Relaxed structures from a DFT study of interstitial F at the threading edge (a-type) dislocation in GaN (P63mc)

They can include metastable forms and reference structures, such as a clean host or a free molecule. Learned potentials proposed many of the starting structures, and made any amorphous part.

The defect in the perfect supercell (FGa336N336, charge -1), relaxed in r2SCAN:
673
Lattice="17.5099 -19.2996 0 20.6935 19.2996 0 0 0 10.3674" pbc="T T T"
Ga 19.149 -14.677 0.023
Ga 36.612 -0.974 0.024
Ga 33.381 4.623 0.023
N 17.515 -17.464 1.94
N 15.919 -14.699 1.939
N 14.32 -11.943 1.939
N 17.517 -11.942 1.939
N 12.733 -9.187 1.948
N 15.919 -9.188 1.946
N 19.104 -9.187 1.948
N 22.289 -9.186 1.95
N 7.958 -6.432 1.95
N 11.142 -6.431 1.949
N 14.327 -6.432 1.949
N 17.511 -6.432 1.949
N 20.695 -6.431 1.949
N 23.879 -6.431 1.95
N 27.061 -6.433 1.95
N 30.244 -6.435 1.95
N 6.368 -3.676 1.949
N 9.551 -3.675 1.95
N 12.735 -3.675 1.949
N 15.919 -3.675 1.949
N 19.102 -3.675 1.95
N 22.286 -3.675 1.95
N 25.469 -3.676 1.95
N 28.652 -3.677 1.949
N 31.835 -3.68 1.949
N 1.593 -0.927 1.94
N 4.777 -0.92 1.947
N 7.96 -0.919 1.949
N 11.144 -0.919 1.95
N 14.327 -0.919 1.95
N 17.51 -0.919 1.95
N 20.693 -0.919 1.95
N 23.877 -0.919 1.95
N 27.06 -0.919 1.949
N 30.243 -0.92 1.947
N 33.428 -0.927 1.939
N 3.191 1.842 1.939
N 6.372 1.839 1.949
N 9.553 1.838 1.95
N 12.736 1.838 1.95
N 15.919 1.838 1.95
N 19.102 1.838 1.95
N 22.284 1.838 1.95
N 25.467 1.838 1.95
N 28.649 1.838 1.948
N 31.829 1.841 1.939
N 35.016 1.835 1.94
N 25.469 12.865 1.95
N 23.879 15.62 1.949
N 19.129 -14.689 1.972
N 22.296 -14.702 1.95
N 11.136 -11.94 1.95
N 20.701 -11.94 1.95
N 23.882 -11.945 1.95
N 9.548 -9.186 1.95
N 25.471 -9.189 1.95
N 36.612 -0.95 1.973
N 7.965 4.596 1.95
N 11.145 4.595 1.95
N 14.327 4.595 1.95
N 17.51 4.595 1.95
N 20.693 4.595 1.95
N 23.875 4.595 1.95
N 27.056 4.596 1.95
N 30.234 4.598 1.95
N 33.402 4.611 1.972
N 9.553 7.353 1.95
N 12.735 7.351 1.95
N 15.918 7.351 1.95
N 19.101 7.351 1.95
N 22.285 7.351 1.95
N 25.467 7.352 1.95
N 28.649 7.354 1.95
N 11.143 10.109 1.95
N 14.326 10.107 1.95
N 17.51 10.107 1.95
N 20.694 10.107 1.95
N 23.877 10.107 1.95
N 27.06 10.11 1.95
N 15.917 12.861 1.95
N 19.102 12.862 1.951
N 22.287 12.861 1.95
N 17.507 15.613 1.951
N 20.697 15.613 1.951
Ga 14.321 -15.62 2.564
Ga 17.516 -15.62 2.564
Ga 20.701 -15.624 2.595
Ga 12.732 -12.859 2.595
Ga 15.919 -12.864 2.568
Ga 19.105 -12.859 2.595
Ga 22.286 -12.866 2.589
Ga 11.141 -10.107 2.589
Ga 14.326 -10.112 2.584
Ga 17.51 -10.112 2.584
Ga 20.695 -10.107 2.589
Ga 23.877 -10.109 2.589
Ga 27.061 -10.109 2.589
Ga 9.55 -7.351 2.588
Ga 12.734 -7.353 2.587
Ga 15.918 -7.355 2.587
Ga 19.102 -7.353 2.587
Ga 22.286 -7.351 2.588
Ga 25.47 -7.352 2.588
Ga 28.653 -7.352 2.588
Ga 4.775 -4.594 2.588
Ga 7.958 -4.594 2.588
Ga 11.142 -4.595 2.588
Ga 14.326 -4.597 2.587
Ga 17.51 -4.597 2.588
Ga 20.694 -4.596 2.588
Ga 23.878 -4.594 2.588
Ga 27.062 -4.594 2.588
Ga 30.246 -4.594 2.588
Ga 3.181 -1.837 2.584
Ga 6.365 -1.836 2.587
Ga 9.549 -1.837 2.588
Ga 12.734 -1.839 2.588
Ga 15.918 -1.839 2.588
Ga 19.102 -1.839 2.588
Ga 22.286 -1.838 2.588
Ga 25.471 -1.837 2.588
Ga 28.656 -1.837 2.587
Ga 31.839 -1.837 2.584
Ga 35.016 -1.844 2.595
Ga 1.594 0.918 2.568
Ga 4.773 0.921 2.584
Ga 7.958 0.92 2.587
Ga 11.142 0.919 2.588
Ga 14.326 0.918 2.588
Ga 17.51 0.918 2.588
Ga 20.694 0.919 2.588
Ga 23.878 0.919 2.588
Ga 27.062 0.92 2.587
Ga 30.247 0.921 2.584
Ga 33.427 0.918 2.568
Ga 36.612 0.912 2.564
Ga 6.37 3.676 2.589
Ga 9.552 3.676 2.589
Ga 12.735 3.676 2.588
Ga 15.918 3.676 2.588
Ga 19.102 3.676 2.588
Ga 22.285 3.676 2.589
Ga 25.469 3.676 2.589
Ga 28.651 3.676 2.589
Ga 31.829 3.676 2.595
Ga 7.959 6.433 2.589
Ga 11.143 6.433 2.589
Ga 14.326 6.433 2.588
Ga 17.51 6.433 2.589
Ga 20.694 6.433 2.589
Ga 23.877 6.433 2.589
Ga 27.061 6.433 2.589
Ga 30.244 6.433 2.589
Ga 12.734 9.19 2.589
Ga 15.918 9.19 2.589
Ga 19.102 9.19 2.589
Ga 22.286 9.19 2.589
Ga 25.47 9.19 2.589
Ga 28.653 9.191 2.589
Ga 14.326 11.947 2.589
Ga 17.51 11.947 2.589
Ga 20.694 11.947 2.589
Ga 23.878 11.947 2.589
Ga 27.061 11.948 2.588
Ga 15.918 14.702 2.589
Ga 19.102 14.704 2.59
Ga 22.286 14.703 2.589
Ga 20.698 17.455 2.596
N 14.323 -15.621 4.515
N 17.515 -15.621 4.515
N 20.701 -15.625 4.545
N 12.733 -12.86 4.545
N 19.104 -12.859 4.545
N 22.287 -12.865 4.543
N 15.918 -12.842 4.511
N 11.141 -10.106 4.542
N 14.325 -10.102 4.537
N 17.512 -10.102 4.537
N 20.696 -10.106 4.542
N 23.879 -10.108 4.542
N 27.061 -10.11 4.542
N 9.55 -7.35 4.542
N 22.287 -7.35 4.542
N 25.47 -7.352 4.542
N 28.652 -7.353 4.542
N 12.734 -7.349 4.54
N 15.918 -7.349 4.54
N 19.103 -7.349 4.54
N 4.778 -4.597 4.541
N 7.96 -4.595 4.541
N 11.143 -4.594 4.541
N 14.326 -4.594 4.541
N 17.511 -4.594 4.541
N 20.694 -4.593 4.541
N 23.878 -4.594 4.541
N 27.06 -4.596 4.541
N 30.243 -4.598 4.541
N 3.189 -1.843 4.537
N 6.37 -1.839 4.54
N 9.552 -1.838 4.541
N 12.735 -1.838 4.541
N 15.919 -1.838 4.541
N 19.102 -1.838 4.541
N 22.285 -1.837 4.541
N 25.468 -1.838 4.541
N 28.65 -1.84 4.54
N 31.831 -1.844 4.537
N 35.015 -1.843 4.545
N 1.613 0.907 4.512
N 4.783 0.917 4.537
N 7.963 0.919 4.54
N 11.145 0.919 4.541
N 14.327 0.919 4.542
N 17.51 0.919 4.542
N 20.693 0.919 4.542
N 23.876 0.919 4.541
N 27.058 0.919 4.54
N 30.237 0.917 4.537
N 33.407 0.907 4.511
N 36.612 0.914 4.515
N 6.371 3.676 4.542
N 9.553 3.676 4.542
N 12.736 3.676 4.542
N 15.919 3.676 4.542
N 19.102 3.676 4.542
N 22.284 3.676 4.542
N 25.467 3.676 4.542
N 28.649 3.676 4.542
N 31.83 3.674 4.544
N 7.961 6.434 4.542
N 11.144 6.433 4.542
N 14.327 6.433 4.542
N 17.51 6.432 4.542
N 20.693 6.433 4.542
N 23.876 6.433 4.542
N 27.06 6.433 4.542
N 30.243 6.434 4.542
N 12.735 9.189 4.542
N 15.918 9.189 4.542
N 19.102 9.189 4.542
N 22.285 9.189 4.542
N 25.469 9.19 4.542
N 28.652 9.191 4.542
N 14.326 11.945 4.542
N 17.51 11.945 4.542
N 20.694 11.946 4.542
N 23.878 11.946 4.542
N 27.061 11.947 4.542
N 15.917 14.701 4.542
N 19.102 14.702 4.543
N 22.287 14.701 4.542
N 20.699 17.457 4.545
Ga 17.523 -17.468 5.146
Ga 15.918 -14.69 5.146
Ga 35.008 1.831 5.146
Ga 19.095 -14.709 5.177
Ga 22.284 -14.706 5.184
Ga 11.145 -11.948 5.183
Ga 14.329 -11.946 5.176
Ga 17.508 -11.946 5.176
Ga 20.692 -11.948 5.183
Ga 23.875 -11.948 5.181
Ga 9.552 -9.19 5.18
Ga 12.735 -9.19 5.179
Ga 15.918 -9.191 5.177
Ga 19.102 -9.19 5.179
Ga 22.285 -9.19 5.18
Ga 25.468 -9.191 5.18
Ga 7.959 -6.433 5.18
Ga 11.143 -6.433 5.18
Ga 14.326 -6.434 5.179
Ga 17.51 -6.434 5.179
Ga 20.694 -6.433 5.18
Ga 23.878 -6.433 5.18
Ga 27.061 -6.433 5.18
Ga 30.245 -6.433 5.18
Ga 6.366 -3.675 5.179
Ga 9.55 -3.676 5.18
Ga 12.734 -3.677 5.179
Ga 15.918 -3.677 5.179
Ga 19.102 -3.677 5.18
Ga 22.286 -3.676 5.18
Ga 25.47 -3.676 5.18
Ga 28.654 -3.676 5.179
Ga 31.836 -3.676 5.179
Ga 1.595 -0.917 5.177
Ga 4.775 -0.918 5.177
Ga 7.958 -0.918 5.179
Ga 11.142 -0.919 5.18
Ga 14.326 -0.92 5.18
Ga 17.51 -0.92 5.18
Ga 20.694 -0.919 5.18
Ga 23.878 -0.919 5.18
Ga 27.062 -0.919 5.179
Ga 30.246 -0.919 5.177
Ga 33.426 -0.918 5.177
Ga 36.612 -0.91 5.177
Ga 3.184 1.835 5.177
Ga 6.367 1.838 5.179
Ga 9.551 1.838 5.18
Ga 12.734 1.838 5.18
Ga 15.918 1.838 5.18
Ga 19.102 1.838 5.18
Ga 22.286 1.838 5.18
Ga 25.47 1.838 5.18
Ga 28.653 1.838 5.179
Ga 31.837 1.835 5.176
Ga 7.958 4.595 5.181
Ga 11.142 4.595 5.18
Ga 14.326 4.595 5.18
Ga 17.51 4.595 5.18
Ga 20.694 4.595 5.18
Ga 23.878 4.595 5.18
Ga 27.062 4.595 5.181
Ga 30.246 4.594 5.183
Ga 33.436 4.591 5.177
Ga 9.55 7.352 5.181
Ga 12.734 7.352 5.18
Ga 15.918 7.352 5.18
Ga 19.102 7.353 5.181
Ga 22.286 7.352 5.181
Ga 25.47 7.352 5.181
Ga 28.655 7.351 5.181
Ga 11.142 10.109 5.18
Ga 14.326 10.109 5.18
Ga 17.51 10.11 5.181
Ga 20.694 10.11 5.181
Ga 23.878 10.109 5.181
Ga 27.062 10.109 5.181
Ga 15.918 12.867 5.181
Ga 19.102 12.869 5.181
Ga 22.286 12.867 5.181
Ga 25.469 12.867 5.18
Ga 17.51 15.625 5.184
Ga 20.694 15.625 5.184
Ga 23.878 15.624 5.179
N 17.582 -17.502 7.058
N 19.112 -14.699 7.126
N 22.293 -14.702 7.134
N 15.919 -14.622 7.058
N 11.137 -11.942 7.134
N 14.316 -11.926 7.128
N 17.522 -11.926 7.128
N 20.7 -11.942 7.134
N 23.881 -11.946 7.134
N 9.548 -9.187 7.133
N 12.73 -9.182 7.132
N 15.919 -9.184 7.13
N 19.107 -9.182 7.132
N 22.289 -9.187 7.133
N 25.47 -9.189 7.134
N 7.959 -6.432 7.133
N 11.141 -6.43 7.133
N 14.326 -6.43 7.132
N 17.511 -6.43 7.132
N 20.696 -6.43 7.133
N 23.879 -6.432 7.133
N 27.061 -6.434 7.133
N 30.243 -6.437 7.133
N 6.369 -3.677 7.133
N 9.551 -3.675 7.133
N 12.735 -3.675 7.133
N 15.919 -3.675 7.133
N 19.102 -3.675 7.133
N 22.286 -3.675 7.133
N 25.469 -3.676 7.133
N 28.651 -3.678 7.133
N 31.832 -3.685 7.132
N 1.604 -0.939 7.129
N 4.781 -0.922 7.131
N 7.962 -0.919 7.133
N 11.144 -0.919 7.133
N 14.327 -0.919 7.133
N 17.51 -0.919 7.133
N 20.693 -0.919 7.133
N 23.876 -0.919 7.133
N 27.058 -0.92 7.132
N 30.239 -0.922 7.13
N 33.416 -0.939 7.128
N 36.612 -0.93 7.127
N 3.208 1.838 7.128
N 6.377 1.839 7.132
N 9.555 1.838 7.133
N 12.737 1.838 7.133
N 15.919 1.838 7.133
N 19.101 1.838 7.133
N 22.284 1.838 7.133
N 25.465 1.838 7.133
N 28.643 1.838 7.132
N 31.813 1.837 7.128
N 34.948 1.797 7.058
N 7.964 4.596 7.133
N 11.145 4.595 7.133
N 14.327 4.595 7.133
N 17.51 4.595 7.133
N 20.693 4.595 7.134
N 23.875 4.595 7.133
N 27.057 4.596 7.133
N 30.237 4.598 7.134
N 33.419 4.601 7.126
N 9.553 7.352 7.134
N 12.735 7.351 7.134
N 15.918 7.351 7.134
N 19.102 7.351 7.134
N 22.285 7.351 7.134
N 25.467 7.352 7.134
N 28.65 7.354 7.134
N 11.143 10.108 7.133
N 14.326 10.107 7.134
N 17.51 10.107 7.134
N 20.694 10.107 7.134
N 23.877 10.107 7.134
N 27.06 10.109 7.134
N 15.917 12.862 7.133
N 19.102 12.862 7.134
N 22.286 12.862 7.133
N 25.47 12.864 7.133
N 17.509 15.616 7.135
N 20.695 15.616 7.135
N 23.882 15.615 7.132
Ga 14.345 -15.634 7.768
Ga 17.493 -15.633 7.769
Ga 20.69 -15.622 7.77
Ga 12.736 -12.87 7.769
Ga 19.101 -12.87 7.77
Ga 22.285 -12.867 7.773
Ga 15.919 -12.849 7.75
Ga 11.143 -10.109 7.771
Ga 14.323 -10.103 7.77
Ga 17.514 -10.103 7.77
Ga 20.694 -10.109 7.771
Ga 23.877 -10.109 7.772
Ga 27.061 -10.11 7.772
Ga 9.55 -7.352 7.772
Ga 12.733 -7.35 7.771
Ga 15.918 -7.352 7.77
Ga 19.103 -7.35 7.771
Ga 22.286 -7.352 7.772
Ga 25.469 -7.352 7.772
Ga 28.653 -7.353 7.772
Ga 4.776 -4.597 7.772
Ga 7.959 -4.595 7.771
Ga 11.142 -4.594 7.772
Ga 14.326 -4.595 7.771
Ga 17.51 -4.596 7.771
Ga 20.695 -4.595 7.772
Ga 23.878 -4.595 7.772
Ga 27.061 -4.595 7.771
Ga 30.244 -4.597 7.772
Ga 3.187 -1.844 7.77
Ga 6.367 -1.838 7.771
Ga 9.55 -1.838 7.771
Ga 12.734 -1.838 7.772
Ga 15.918 -1.839 7.772
Ga 19.102 -1.838 7.772
Ga 22.286 -1.838 7.772
Ga 25.47 -1.838 7.771
Ga 28.653 -1.838 7.771
Ga 31.833 -1.844 7.77
Ga 35.023 -1.835 7.77
Ga 1.608 0.911 7.75
Ga 4.782 0.919 7.77
Ga 7.961 0.919 7.771
Ga 11.143 0.919 7.772
Ga 14.327 0.919 7.772
Ga 17.51 0.919 7.772
Ga 20.694 0.919 7.772
Ga 23.877 0.919 7.772
Ga 27.059 0.919 7.771
Ga 30.238 0.919 7.77
Ga 33.413 0.91 7.75
Ga 36.612 0.941 7.77
Ga 6.368 3.676 7.771
Ga 9.551 3.676 7.772
Ga 12.735 3.676 7.772
Ga 15.918 3.676 7.772
Ga 19.102 3.676 7.772
Ga 22.285 3.676 7.772
Ga 25.469 3.676 7.772
Ga 28.652 3.676 7.771
Ga 31.841 3.677 7.77
Ga 7.959 6.433 7.772
Ga 11.143 6.433 7.772
Ga 14.326 6.433 7.772
Ga 17.51 6.433 7.772
Ga 20.694 6.433 7.772
Ga 23.878 6.433 7.772
Ga 27.062 6.433 7.772
Ga 30.245 6.433 7.773
Ga 12.734 9.19 7.772
Ga 15.918 9.19 7.772
Ga 19.102 9.19 7.772
Ga 22.286 9.19 7.772
Ga 25.47 9.19 7.772
Ga 28.653 9.19 7.772
Ga 14.326 11.947 7.772
Ga 17.51 11.948 7.772
Ga 20.694 11.948 7.772
Ga 23.878 11.947 7.772
Ga 27.061 11.947 7.772
Ga 15.918 14.704 7.772
Ga 19.102 14.705 7.773
Ga 22.286 14.704 7.772
Ga 20.691 17.464 7.77
F 15.918 -16.543 8.539
N 20.723 -15.617 9.723
N 15.919 -12.86 9.711
N 22.294 -12.861 9.727
N 12.715 -12.844 9.723
N 19.122 -12.844 9.723
N 11.137 -10.097 9.724
N 14.325 -10.103 9.723
N 17.512 -10.103 9.723
N 20.7 -10.097 9.724
N 23.881 -10.106 9.726
N 27.062 -10.109 9.726
N 25.47 -7.351 9.725
N 28.652 -7.353 9.725
N 9.549 -7.347 9.725
N 12.734 -7.348 9.725
N 15.919 -7.349 9.724
N 19.103 -7.348 9.725
N 22.288 -7.347 9.725
N 4.778 -4.597 9.725
N 7.959 -4.594 9.725
N 11.143 -4.593 9.725
N 14.327 -4.594 9.725
N 17.51 -4.594 9.725
N 20.694 -4.593 9.725
N 23.878 -4.593 9.725
N 27.06 -4.595 9.725
N 30.242 -4.598 9.725
N 35.011 -1.867 9.723
N 3.188 -1.842 9.723
N 6.369 -1.838 9.724
N 9.552 -1.838 9.725
N 12.735 -1.837 9.725
N 15.919 -1.838 9.725
N 19.102 -1.837 9.725
N 22.285 -1.837 9.725
N 25.468 -1.838 9.725
N 28.651 -1.839 9.724
N 31.832 -1.843 9.723
N 1.598 0.916 9.711
N 4.782 0.918 9.723
N 7.963 0.918 9.725
N 11.145 0.919 9.725
N 14.327 0.919 9.725
N 17.51 0.919 9.725
N 20.693 0.919 9.725
N 23.875 0.919 9.725
N 27.057 0.918 9.725
N 30.239 0.918 9.723
N 33.423 0.916 9.711
N 6.381 3.676 9.724
N 9.557 3.676 9.725
N 12.737 3.676 9.725
N 15.919 3.675 9.725
N 19.101 3.675 9.725
N 22.283 3.676 9.725
N 25.464 3.676 9.725
N 28.639 3.676 9.724
N 31.807 3.682 9.723
N 7.964 6.434 9.726
N 11.145 6.433 9.726
N 14.327 6.432 9.726
N 17.51 6.432 9.726
N 20.693 6.432 9.726
N 23.875 6.432 9.726
N 27.057 6.434 9.726
N 30.236 6.438 9.727
N 12.734 9.188 9.726
N 15.918 9.188 9.726
N 19.102 9.188 9.726
N 22.285 9.188 9.726
N 25.468 9.189 9.726
N 28.65 9.193 9.726
N 14.324 11.943 9.725
N 17.509 11.943 9.726
N 20.695 11.943 9.726
N 23.88 11.943 9.725
N 27.061 11.947 9.726
N 15.911 14.693 9.724
N 19.102 14.695 9.727
N 22.292 14.693 9.725
N 20.703 17.433 9.723
N 14.23 -15.568 9.784
N 17.606 -15.568 9.784
N 36.612 0.808 9.786
Ga 17.497 -17.454 10.343
Ga 15.919 -14.719 10.343
Ga 35.033 1.845 10.343
Ga 22.299 -14.703 10.364
Ga 14.325 -11.953 10.352
Ga 17.512 -11.953 10.352
Ga 11.136 -11.936 10.364
Ga 20.701 -11.936 10.364
Ga 23.88 -11.946 10.364
Ga 9.549 -9.186 10.364
Ga 12.735 -9.19 10.362
Ga 15.918 -9.193 10.36
Ga 19.102 -9.19 10.362
Ga 22.288 -9.186 10.364
Ga 25.47 -9.189 10.364
Ga 7.958 -6.431 10.364
Ga 11.143 -6.433 10.363
Ga 14.327 -6.434 10.363
Ga 17.51 -6.434 10.363
Ga 20.694 -6.433 10.363
Ga 23.879 -6.431 10.364
Ga 27.062 -6.432 10.364
Ga 30.245 -6.433 10.364
Ga 6.366 -3.674 10.363
Ga 9.55 -3.675 10.363
Ga 12.735 -3.677 10.363
Ga 15.918 -3.677 10.363
Ga 19.102 -3.677 10.363
Ga 22.286 -3.676 10.364
Ga 25.47 -3.675 10.363
Ga 28.654 -3.675 10.363
Ga 31.837 -3.676 10.363
Ga 1.586 -0.918 10.353
Ga 4.773 -0.917 10.361
Ga 7.958 -0.919 10.363
Ga 11.142 -0.919 10.363
Ga 14.326 -0.92 10.364
Ga 17.51 -0.92 10.364
Ga 20.694 -0.919 10.364
Ga 23.878 -0.919 10.363
Ga 27.063 -0.918 10.363
Ga 30.247 -0.918 10.361
Ga 33.435 -0.918 10.353
Ga 3.18 1.843 10.353
Ga 6.367 1.838 10.363
Ga 9.551 1.838 10.364
Ga 12.735 1.838 10.364
Ga 15.918 1.838 10.364
Ga 19.102 1.838 10.364
Ga 22.285 1.838 10.364
Ga 25.469 1.838 10.364
Ga 28.653 1.838 10.362
Ga 31.841 1.843 10.352
Ga 7.964 4.595 10.364
Ga 11.144 4.595 10.364
Ga 14.327 4.595 10.364
Ga 17.51 4.595 10.364
Ga 20.693 4.595 10.364
Ga 23.876 4.595 10.364
Ga 27.057 4.595 10.364
Ga 30.232 4.596 10.364
Ga 9.552 7.352 10.364
Ga 12.735 7.351 10.364
Ga 15.918 7.352 10.364
Ga 19.102 7.352 10.364
Ga 22.285 7.352 10.364
Ga 25.469 7.352 10.364
Ga 28.65 7.354 10.364
Ga 11.143 10.109 10.364
Ga 14.326 10.108 10.364
Ga 17.51 10.108 10.364
Ga 20.694 10.108 10.364
Ga 23.878 10.108 10.364
Ga 27.06 10.11 10.364
Ga 15.916 12.862 10.364
Ga 19.102 12.863 10.365
Ga 22.288 12.862 10.364
Ga 25.469 12.867 10.364
Ga 17.504 15.611 10.364
Ga 20.7 15.612 10.364
Ga 23.877 15.624 10.363
